Relaxed crystal structures

Ge2Te3 (P-1), relaxed in r2SCAN+rVV10:
{"group": "P-1", "cell": {"a": 8.519, "b": 7.414, "c": 7.695, "alpha": 63.54, "beta": 92.61, "gamma": 123.92}, "sites": [["Ge", "2i", 0.196, 0.6549, 0.0631], ["Ge", "2i", 0.4982, 0.7397, 0.9269], ["Te", "2i", 0.9305, 0.1692, 0.2348], ["Te", "2i", 0.2384, 0.7875, 0.3323], ["Te", "2i", 0.5795, 0.5192, 0.2486]]}
